Relaxed crystal structures

MoSn15Ge16Si32 (P-4), relaxed in r2SCAN:
{"group": "P-4", "cell": {"a": 11.561, "c": 11.487}, "sites": [["Mo", "1a", 0, 0, 0], ["Sn", "1c", 0.5, 0.5, 0], ["Sn", "2g", 0, 0.5, -0.0002], ["Sn", "4h", 0.2498, 0.2499, 0.5001], ["Sn", "4h", -0.0005, 0.2464, 0.2469], ["Sn", "4h", 0.4999, 0.2504, 0.2501], ["Ge", "1b", 0, 0, 0.5], ["Ge", "1d", 0.5, 0.5, 0.5], ["Ge", "2g", 0, 0.5, 0.4982], ["Ge", "4h", 0.2491, 0.2495, -0.0005], ["Ge", "4h", 0.2501, -0.0001, 0.2499], ["Ge", "4h", 0.2495, 0.4999, 0.2499], ["Si", "4h", 0.1354, 0.118, 0.1184], ["Si", "4h", 0.6379, 0.1252, 0.1254], ["Si", "4h", 0.1382, 0.6253, 0.1249], ["Si", "4h", 0.6389, 0.6252, 0.1251], ["Si", "4h", 0.1113, 0.1254, 0.625], ["Si", "4h", 0.6136, 0.1247, 0.6268], ["Si", "4h", 0.1122, 0.6246, 0.6245], ["Si", "4h", 0.6115, 0.6252, 0.625]]}

MoSn15Ge16Si31N (P1), relaxed in r2SCAN:
{"group": "P1", "cell": {"a": 11.507, "b": 11.485, "c": 11.409, "alpha": 89.64, "beta": 89.71, "gamma": 89.75}, "sites": [["Mo", "1a", 1.0337, 1.0274, 1.0302], ["N", "1a", 0.1487, 0.1317, 0.1311], ["Sn", "1a", 0.5027, -0.0006, -0.0003], ["Sn", "1a", 0.0006, 0.5015, -0.0003], ["Sn", "1a", 0.4996, 0.4989, 0.0001], ["Sn", "1a", 0.0138, 0.2394, 0.2398], ["Sn", "1a", 0.5034, 0.2518, 0.2518], ["Sn", "1a", -0.0019, 0.7568, 0.2434], ["Sn", "1a", 0.4977, 0.7541, 0.2488], ["Sn", "1a", 0.2509, 0.2508, 0.5036], ["Sn", "1a", 0.7536, 0.2496, 0.4984], ["Sn", "1a", 0.249, 0.7543, 0.4969], ["Sn", "1a", 0.7495, 0.75, 0.4994], ["Sn", "1a", 0.2436, -0.0024, 0.7564], ["Sn", "1a", 0.754, 0.0005, 0.7543], ["Sn", "1a", 0.2489, 0.4971, 0.7552], ["Sn", "1a", 0.7494, 0.4984, 0.7498], ["Ge", "1a", 0.2407, 0.2379, 0.0183], ["Ge", "1a", 0.7547, 0.2446, -0.001], ["Ge", "1a", 0.2451, 0.7549, -0.0014], ["Ge", "1a", 0.7541, 0.7537, -0.0005], ["Ge", "1a", 0.2408, 0.0177, 0.2372], ["Ge", "1a", 0.7555, -0.0027, 0.244], ["Ge", "1a", 0.2511, 0.5023, 0.2508], ["Ge", "1a", 0.7536, 0.499, 0.2498], ["Ge", "1a", 0.0002, 0.0003, 0.5008], ["Ge", "1a", 0.4989, 0.0001, 0.4989], ["Ge", "1a", -0.0001, 0.4987, 0.4991], ["Ge", "1a", 0.5001, 0.501, 0.5009], ["Ge", "1a", -0.002, 0.2435, 0.7567], ["Ge", "1a", 0.4977, 0.249, 0.7539], ["Ge", "1a", -0.0003, 0.753, 0.7527], ["Ge", "1a", 0.4985, 0.7495, 0.7497], ["Si", "1a", 0.6393, 0.125, 0.1258], ["Si", "1a", 0.1383, 0.6266, 0.1254], ["Si", "1a", 0.6398, 0.6267, 0.1243], ["Si", "1a", 0.36, 0.3727, 0.1288], ["Si", "1a", 0.8659, 0.3706, 0.1226], ["Si", "1a", 0.3561, 0.8811, 0.122], ["Si", "1a", 0.8767, 0.8916, 0.1039], ["Si", "1a", 0.3728, 0.1158, 0.3728], ["Si", "1a", 0.8789, 0.1089, 0.3698], ["Si", "1a", 0.3753, 0.6137, 0.3754], ["Si", "1a", 0.8763, 0.6141, 0.3726], ["Si", "1a", 0.128, 0.3858, 0.3728], ["Si", "1a", 0.6272, 0.3898, 0.3763], ["Si", "1a", 0.1227, 0.8954, 0.3679], ["Si", "1a", 0.6265, 0.8891, 0.3723], ["Si", "1a", 0.1111, 0.1248, 0.6267], ["Si", "1a", 0.6124, 0.1244, 0.6263], ["Si", "1a", 0.112, 0.6257, 0.6259], ["Si", "1a", 0.6113, 0.6249, 0.6252], ["Si", "1a", 0.3886, 0.3757, 0.6276], ["Si", "1a", 0.8894, 0.3719, 0.6276], ["Si", "1a", 0.3853, 0.876, 0.6266], ["Si", "1a", 0.8873, 0.8744, 0.6246], ["Si", "1a", 0.1228, 0.3539, 0.8823], ["Si", "1a", 0.6265, 0.3584, 0.8762], ["Si", "1a", 0.1064, 0.8738, 0.8909], ["Si", "1a", 0.6253, 0.8599, 0.8734], ["Si", "1a", 0.3694, 0.1349, 0.8809], ["Si", "1a", 0.8893, 0.12, 0.8925], ["Si", "1a", 0.3723, 0.6396, 0.8763], ["Si", "1a", 0.8736, 0.6377, 0.8734]]}

MoSn15Ge16Si31As (P1), relaxed in r2SCAN:
{"group": "P1", "cell": {"a": 11.571, "b": 11.558, "c": 11.499, "alpha": 89.84, "beta": 89.64, "gamma": 89.6}, "sites": [["Mo", "1a", 0.1288, 0.0998, 0.1018], ["As", "1a", 0.9818, 0.9853, 0.9874], ["Sn", "1a", 0.4985, 0.0008, 0.0001], ["Sn", "1a", -0.0004, 0.4992, 0], ["Sn", "1a", 0.5007, 0.5015, 0], ["Sn", "1a", 1.0087, 0.2455, 0.2434], ["Sn", "1a", 0.5006, 0.2513, 0.2516], ["Sn", "1a", 0.0015, 0.7528, 0.2483], ["Sn", "1a", 0.4985, 0.7518, 0.2487], ["Sn", "1a", 0.2509, 0.2513, 0.5013], ["Sn", "1a", 0.7521, 0.2494, 0.4985], ["Sn", "1a", 0.2494, 0.7504, 0.501], ["Sn", "1a", 0.749, 0.749, 0.4988], ["Sn", "1a", 0.2475, 0.0028, 0.7539], ["Sn", "1a", 0.747, -0.0026, 0.7481], ["Sn", "1a", 0.2489, 0.5003, 0.7512], ["Sn", "1a", 0.7495, 0.4985, 0.749], ["Ge", "1a", 0.2515, 0.2523, 1.0062], ["Ge", "1a", 0.7523, 0.2475, 0.0022], ["Ge", "1a", 0.2454, 0.754, 0.0026], ["Ge", "1a", 0.7473, 0.7478, -0.0028], ["Ge", "1a", 0.2509, 1.0074, 0.2559], ["Ge", "1a", 0.7528, 0.0012, 0.247], ["Ge", "1a", 0.251, 0.5009, 0.2511], ["Ge", "1a", 0.7507, 0.4999, 0.2494], ["Ge", "1a", -0.0006, 0.0001, 0.4995], ["Ge", "1a", 0.502, -0.0001, 0.5018], ["Ge", "1a", 0.0005, 0.4984, 0.4995], ["Ge", "1a", 0.5, 0.5006, 0.4999], ["Ge", "1a", 0.0019, 0.2463, 0.7539], ["Ge", "1a", 0.5007, 0.2501, 0.7496], ["Ge", "1a", -0.0029, 0.7486, 0.7481], ["Ge", "1a", 0.4976, 0.7494, 0.75], ["Si", "1a", 0.6369, 0.1247, 0.1251], ["Si", "1a", 0.1375, 0.6239, 0.1251], ["Si", "1a", 0.6379, 0.6251, 0.1251], ["Si", "1a", 0.364, 0.3773, 0.1259], ["Si", "1a", 0.8637, 0.3729, 0.1265], ["Si", "1a", 0.3579, 0.8794, 0.1265], ["Si", "1a", 0.8609, 0.8732, 0.1169], ["Si", "1a", 0.3781, 0.1126, 0.3787], ["Si", "1a", 0.8781, 0.1126, 0.3714], ["Si", "1a", 0.375, 0.6131, 0.3751], ["Si", "1a", 0.8754, 0.612, 0.3733], ["Si", "1a", 0.1255, 0.3865, 0.3732], ["Si", "1a", 0.6262, 0.3887, 0.3753], ["Si", "1a", 0.1261, 0.8895, 0.375], ["Si", "1a", 0.6261, 0.888, 0.3725], ["Si", "1a", 0.1116, 0.1246, 0.624], ["Si", "1a", 0.6128, 0.1257, 0.6241], ["Si", "1a", 0.1115, 0.6239, 0.6244], ["Si", "1a", 0.6108, 0.6246, 0.6249], ["Si", "1a", 0.3884, 0.3761, 0.6258], ["Si", "1a", 0.8889, 0.3718, 0.6263], ["Si", "1a", 0.386, 0.8756, 0.6266], ["Si", "1a", 0.8867, 0.8742, 0.6227], ["Si", "1a", 0.1266, 0.3602, 0.8771], ["Si", "1a", 0.6264, 0.3597, 0.875], ["Si", "1a", 0.1155, 0.8638, 0.876], ["Si", "1a", 0.6218, 0.8608, 0.8744], ["Si", "1a", 0.3742, 0.1415, 0.8767], ["Si", "1a", 0.8738, 0.1293, 0.8755], ["Si", "1a", 0.3714, 0.6401, 0.8758], ["Si", "1a", 0.8738, 0.6359, 0.8737]]}

MoSn15Ge16Si31As (P1), relaxed in r2SCANh:
{"group": "P1", "cell": {"a": 11.551, "b": 11.547, "c": 11.479, "alpha": 89.82, "beta": 89.75, "gamma": 89.73}, "sites": [["Mo", "1a", 0.1232, 0.1023, 0.1038], ["As", "1a", 0.9819, 0.9832, 0.9855], ["Sn", "1a", 0.4989, 0.0007, 0], ["Sn", "1a", -0.0003, 0.4996, -0.0001], ["Sn", "1a", 0.5007, 0.5007, 0.0001], ["Sn", "1a", 0.0058, 0.2487, 0.2462], ["Sn", "1a", 0.5004, 0.2506, 0.2514], ["Sn", "1a", 0.0012, 0.7519, 0.2482], ["Sn", "1a", 0.4984, 0.752, 0.2485], ["Sn", "1a", 0.2509, 0.2511, 0.5014], ["Sn", "1a", 0.7516, 0.2494, 0.4987], ["Sn", "1a", 0.2494, 0.7499, 0.5009], ["Sn", "1a", 0.7492, 0.7492, 0.499], ["Sn", "1a", 0.2478, 0.0021, 0.753], ["Sn", "1a", 0.7475, -0.002, 0.7487], ["Sn", "1a", 0.249, 0.5004, 0.7509], ["Sn", "1a", 0.7497, 0.4984, 0.7491], ["Ge", "1a", 0.25, 0.2507, 0.0046], ["Ge", "1a", 0.7524, 0.2475, 0.0021], ["Ge", "1a", 0.2462, 0.7532, 0.002], ["Ge", "1a", 0.7476, 0.748, -0.0026], ["Ge", "1a", 0.2492, 0.0058, 0.2542], ["Ge", "1a", 0.753, 0.0007, 0.2468], ["Ge", "1a", 0.2512, 0.5007, 0.2507], ["Ge", "1a", 0.75, 0.5006, 0.2499], ["Ge", "1a", -0.0005, 0, 0.4998], ["Ge", "1a", 0.5018, -0.0004, 0.5014], ["Ge", "1a", 0.0003, 0.4992, 0.5003], ["Ge", "1a", 0.5, 0.5005, 0.4999], ["Ge", "1a", 0.0014, 0.2462, 0.7533], ["Ge", "1a", 0.5006, 0.2501, 0.7499], ["Ge", "1a", -0.0023, 0.7492, 0.7489], ["Ge", "1a", 0.4977, 0.7492, 0.75], ["Si", "1a", 0.6371, 0.1247, 0.1252], ["Si", "1a", 0.1376, 0.6241, 0.1251], ["Si", "1a", 0.6373, 0.6255, 0.1256], ["Si", "1a", 0.3633, 0.3758, 0.1259], ["Si", "1a", 0.8631, 0.3744, 0.1261], ["Si", "1a", 0.3581, 0.8793, 0.1254], ["Si", "1a", 0.862, 0.8732, 0.1176], ["Si", "1a", 0.3768, 0.1126, 0.3779], ["Si", "1a", 0.8776, 0.1122, 0.3721], ["Si", "1a", 0.3751, 0.6134, 0.3751], ["Si", "1a", 0.8752, 0.6124, 0.3738], ["Si", "1a", 0.126, 0.3876, 0.3746], ["Si", "1a", 0.6257, 0.3884, 0.3753], ["Si", "1a", 0.125, 0.8887, 0.375], ["Si", "1a", 0.6262, 0.8877, 0.3725], ["Si", "1a", 0.1119, 0.1246, 0.6243], ["Si", "1a", 0.6125, 0.1261, 0.6243], ["Si", "1a", 0.1117, 0.6246, 0.6252], ["Si", "1a", 0.6111, 0.6246, 0.6249], ["Si", "1a", 0.3882, 0.3761, 0.6261], ["Si", "1a", 0.8885, 0.372, 0.6262], ["Si", "1a", 0.3861, 0.8753, 0.6263], ["Si", "1a", 0.8864, 0.8745, 0.6234], ["Si", "1a", 0.1255, 0.3604, 0.8767], ["Si", "1a", 0.6266, 0.3599, 0.8752], ["Si", "1a", 0.1176, 0.8637, 0.876], ["Si", "1a", 0.6221, 0.8611, 0.8743], ["Si", "1a", 0.374, 0.1401, 0.8764], ["Si", "1a", 0.8746, 0.13, 0.8762], ["Si", "1a", 0.3719, 0.6393, 0.8759], ["Si", "1a", 0.8738, 0.6361, 0.8738]]}

MoSn16Ge15Si31As (P1), relaxed in r2SCAN:
{"group": "P1", "cell": {"a": 11.612, "b": 11.584, "c": 11.51, "alpha": 90.1, "beta": 90.06, "gamma": 89.93}, "sites": [["Mo", "1a", 0.1471, 0.126, 0.125], ["As", "1a", 0.2522, 0.2535, 0.9935], ["Sn", "1a", 1.0002, 0.9999, 1.0017], ["Sn", "1a", 0.4991, 0.0006, 0.0011], ["Sn", "1a", -0.0011, 0.4998, 0.0021], ["Sn", "1a", 0.5023, 0.5015, -0.0015], ["Sn", "1a", 0.9985, 0.2505, 0.2481], ["Sn", "1a", 0.4995, 0.2481, 0.2501], ["Sn", "1a", -0.0011, 0.7502, 0.2495], ["Sn", "1a", 0.5004, 0.7506, 0.2494], ["Sn", "1a", 0.25, 0.2495, 0.4991], ["Sn", "1a", 0.7504, 0.2499, 0.4992], ["Sn", "1a", 0.2501, 0.7487, 0.501], ["Sn", "1a", 0.7505, 0.7501, 0.5001], ["Sn", "1a", 0.2486, 0.0002, 0.7505], ["Sn", "1a", 0.7505, 0.0002, 0.7512], ["Sn", "1a", 0.252, 0.5017, 0.7483], ["Sn", "1a", 0.7508, 0.5005, 0.749], ["Ge", "1a", 0.7498, 0.2506, 0.0001], ["Ge", "1a", 0.25, 0.7503, 0.0001], ["Ge", "1a", 0.7489, 0.7493, -0.0002], ["Ge", "1a", 0.2519, 0.9959, 0.2575], ["Ge", "1a", 0.7498, -0.0007, 0.2497], ["Ge", "1a", 0.2488, 0.4995, 0.2489], ["Ge", "1a", 0.7484, 0.5013, 0.2503], ["Ge", "1a", -0.0011, 0.0002, 0.5001], ["Ge", "1a", 0.5027, -0.0001, 0.5022], ["Ge", "1a", 0.0007, 0.4995, 0.4995], ["Ge", "1a", 0.4998, 0.5007, 0.499], ["Ge", "1a", -0.0003, 0.2481, 0.7503], ["Ge", "1a", 0.5031, 0.2522, 0.7472], ["Ge", "1a", 0.0004, 0.75, 0.75], ["Ge", "1a", 0.5, 0.7503, 0.7498], ["Si", "1a", 0.6386, 0.125, 0.1248], ["Si", "1a", 0.138, 0.6257, 0.1248], ["Si", "1a", 0.6381, 0.6258, 0.1253], ["Si", "1a", 0.3646, 0.377, 0.1234], ["Si", "1a", 0.8592, 0.3761, 0.1266], ["Si", "1a", 0.3611, 0.8752, 0.1258], ["Si", "1a", 0.8603, 0.8742, 0.1235], ["Si", "1a", 0.3772, 0.1098, 0.3779], ["Si", "1a", 0.8745, 0.1117, 0.3741], ["Si", "1a", 0.375, 0.6118, 0.3733], ["Si", "1a", 0.8751, 0.6116, 0.375], ["Si", "1a", 0.1247, 0.3873, 0.3739], ["Si", "1a", 0.6242, 0.3883, 0.3743], ["Si", "1a", 0.1235, 0.8859, 0.3775], ["Si", "1a", 0.6255, 0.8882, 0.3751], ["Si", "1a", 0.1118, 0.1249, 0.6242], ["Si", "1a", 0.6143, 0.125, 0.6253], ["Si", "1a", 0.1113, 0.6246, 0.6251], ["Si", "1a", 0.6118, 0.6254, 0.6245], ["Si", "1a", 0.3884, 0.3752, 0.6232], ["Si", "1a", 0.8891, 0.3748, 0.6247], ["Si", "1a", 0.3884, 0.8757, 0.6254], ["Si", "1a", 0.8881, 0.8753, 0.6256], ["Si", "1a", 0.1241, 0.3655, 0.8714], ["Si", "1a", 0.6267, 0.3625, 0.8742], ["Si", "1a", 0.1245, 0.8617, 0.8757], ["Si", "1a", 0.6243, 0.8624, 0.875], ["Si", "1a", 0.3787, 0.1399, 0.8703], ["Si", "1a", 0.8748, 0.1379, 0.8764], ["Si", "1a", 0.3754, 0.6392, 0.8753], ["Si", "1a", 0.8753, 0.6382, 0.8748]]}

MoSn15Ge16Si31Br (P1), relaxed in r2SCAN:
{"group": "P1", "cell": {"a": 11.598, "b": 11.591, "c": 11.503, "alpha": 90.59, "beta": 90.41, "gamma": 89.73}, "sites": [["Mo", "1a", 0.1149, 0.087, 0.0768], ["Br", "1a", 0.942, 0.954, 0.0151], ["Sn", "1a", 0.4979, 0.001, 0.0001], ["Sn", "1a", -0.0003, 0.4984, 0.0006], ["Sn", "1a", 0.4948, 0.495, -0.0009], ["Sn", "1a", 0.0093, 0.2357, 0.2356], ["Sn", "1a", 0.4986, 0.2492, 0.2494], ["Sn", "1a", 0.0018, 0.744, 0.2584], ["Sn", "1a", 0.4975, 0.7492, 0.2517], ["Sn", "1a", 0.2503, 0.2513, 0.4981], ["Sn", "1a", 0.7509, 0.249, 0.4988], ["Sn", "1a", 0.2485, 0.7503, 0.5006], ["Sn", "1a", 0.75, 0.7506, 0.5038], ["Sn", "1a", 0.2539, 0.007, 0.7483], ["Sn", "1a", 0.7522, 0.0029, 0.7527], ["Sn", "1a", 0.2506, 0.5027, 0.7489], ["Sn", "1a", 0.7514, 0.5018, 0.7508], ["Ge", "1a", 0.2458, 0.2459, 0.0023], ["Ge", "1a", 0.7504, 0.2531, 0.0025], ["Ge", "1a", 0.253, 0.7497, 0.0038], ["Ge", "1a", 0.7393, 0.7396, 0.0022], ["Ge", "1a", 0.2403, 0.007, 0.2436], ["Ge", "1a", 0.7433, 0.0009, 0.2576], ["Ge", "1a", 0.2491, 0.4983, 0.2499], ["Ge", "1a", 0.7493, 0.4976, 0.2516], ["Ge", "1a", -0.0006, 0.0003, 0.5004], ["Ge", "1a", 0.4962, 0.0005, 0.5001], ["Ge", "1a", 0.0001, 0.4968, 0.4977], ["Ge", "1a", 0.5, 0.5003, 0.5003], ["Ge", "1a", 0.0039, 0.2566, 0.7471], ["Ge", "1a", 0.5028, 0.2514, 0.7481], ["Ge", "1a", 0.0021, 0.7533, 0.7537], ["Ge", "1a", 0.5005, 0.7521, 0.7512], ["Si", "1a", 0.6386, 0.1247, 0.1242], ["Si", "1a", 0.1381, 0.6245, 0.125], ["Si", "1a", 0.6309, 0.6172, 0.1273], ["Si", "1a", 0.3586, 0.3719, 0.1238], ["Si", "1a", 0.865, 0.3737, 0.1286], ["Si", "1a", 0.361, 0.8785, 0.1278], ["Si", "1a", 0.8363, 0.8487, 0.1509], ["Si", "1a", 0.3717, 0.1112, 0.3714], ["Si", "1a", 0.8783, 0.1128, 0.3725], ["Si", "1a", 0.3734, 0.6112, 0.3757], ["Si", "1a", 0.8729, 0.6095, 0.3786], ["Si", "1a", 0.1229, 0.3829, 0.3687], ["Si", "1a", 0.6245, 0.387, 0.3755], ["Si", "1a", 0.126, 0.8908, 0.3747], ["Si", "1a", 0.6215, 0.8869, 0.3795], ["Si", "1a", 0.1123, 0.1275, 0.623], ["Si", "1a", 0.6129, 0.1247, 0.6234], ["Si", "1a", 0.1108, 0.6256, 0.6241], ["Si", "1a", 0.6117, 0.6257, 0.6263], ["Si", "1a", 0.3889, 0.3762, 0.6245], ["Si", "1a", 0.8881, 0.3768, 0.6231], ["Si", "1a", 0.3879, 0.8756, 0.625], ["Si", "1a", 0.8899, 0.8771, 0.6275], ["Si", "1a", 0.1295, 0.3647, 0.8747], ["Si", "1a", 0.6269, 0.363, 0.8742], ["Si", "1a", 0.142, 0.8606, 0.8695], ["Si", "1a", 0.6259, 0.864, 0.8769], ["Si", "1a", 0.3779, 0.1443, 0.8752], ["Si", "1a", 0.8738, 0.1545, 0.8678], ["Si", "1a", 0.3761, 0.6396, 0.8748], ["Si", "1a", 0.8765, 0.64, 0.878]]}
